Relaxed crystal structures

KAgZnS2 (I-4m2), relaxed in r2SCAN:
{"group": "I-4m2", "cell": {"a": 4.034, "c": 13.612}, "sites": [["K", "2a", 0, 0, 0], ["Ag", "2c", 0, 0.5, 0.25], ["Zn", "2d", 0, 0.5, 0.75], ["S", "4e", 0, 0, 0.362]]}

KAgZnS2 (P3m1), relaxed in r2SCAN:
{"group": "P3m1", "cell": {"a": 4.188, "c": 7.481}, "sites": [["K", "1a", 0, 0, 0], ["Ag", "1b", "1/3", "2/3", 0.6669], ["Zn", "1c", "2/3", "1/3", 0.4034], ["S", "1b", "1/3", "2/3", 0.2904], ["S", "1c", "2/3", "1/3", 0.718]]}

NaLiZnSe2 (I-4m2), relaxed in r2SCAN:
{"group": "I-4m2", "cell": {"a": 4.005, "c": 13.323}, "sites": [["Na", "2a", 0, 0, 0], ["Li", "2c", 0, 0.5, 0.25], ["Zn", "2d", 0, 0.5, 0.75], ["Se", "4e", 0, 0, 0.3621]]}

NaLiZnS2 (I-4m2), relaxed in r2SCAN:
{"group": "I-4m2", "cell": {"a": 3.846, "c": 12.684}, "sites": [["Na", "2a", 0, 0, 0], ["Li", "2c", 0, 0.5, 0.25], ["Zn", "2d", 0, 0.5, 0.75], ["S", "4e", 0, 0, 0.3592]]}

NaLiZnS2 (Amm2), relaxed in r2SCAN:
{"group": "Amm2", "cell": {"a": 3.964, "b": 3.863, "c": 12.505}, "sites": [["Na", "2a", 0, 0, 0], ["Li", "2a", 0, 0, 0.2752], ["Zn", "2b", 0.5, 0, 0.7684], ["S", "2a", 0, 0, 0.6673], ["S", "2b", 0.5, 0, 0.3834]]}

NaLiZnSe2 (Amm2), relaxed in r2SCAN:
{"group": "Amm2", "cell": {"a": 4.118, "b": 4.036, "c": 13.097}, "sites": [["Na", "2a", 0, 0, 0], ["Li", "2a", 0, 0, 0.277], ["Zn", "2b", 0.5, 0, 0.7717], ["Se", "2a", 0, 0, 0.6668], ["Se", "2b", 0.5, 0, 0.3894]]}

Li2ZnTeSe (P3m1), relaxed in r2SCAN:
{"group": "P3m1", "cell": {"a": 4.237, "c": 6.971}, "sites": [["Li", "1a", 0, 0, 0], ["Li", "1b", "1/3", "2/3", 0.7326], ["Zn", "1c", "2/3", "1/3", 0.4765], ["Te", "1b", "1/3", "2/3", 0.3252], ["Se", "1c", "2/3", "1/3", 0.8313]]}

Li2ZnTeS (P3m1), relaxed in r2SCAN:
{"group": "P3m1", "cell": {"a": 4.155, "c": 6.795}, "sites": [["Li", "1a", 0, 0, 0], ["Li", "1b", "1/3", "2/3", 0.7473], ["Zn", "1c", "2/3", "1/3", 0.4865], ["Te", "1b", "1/3", "2/3", 0.3245], ["S", "1c", "2/3", "1/3", 0.8303]]}

Li2ZnTeSe (R3m), relaxed in r2SCAN:
{"group": "R3m", "cell": {"a": 4.261, "c": 21.908}, "sites": [["Te", "3a", 0, 0, 0], ["Li", "3a", 0, 0, 0.1268], ["Li", "3a", 0, 0, 0.8726], ["Zn", "3a", 0, 0, 0.3781], ["Se", "3a", 0, 0, 0.4931]]}
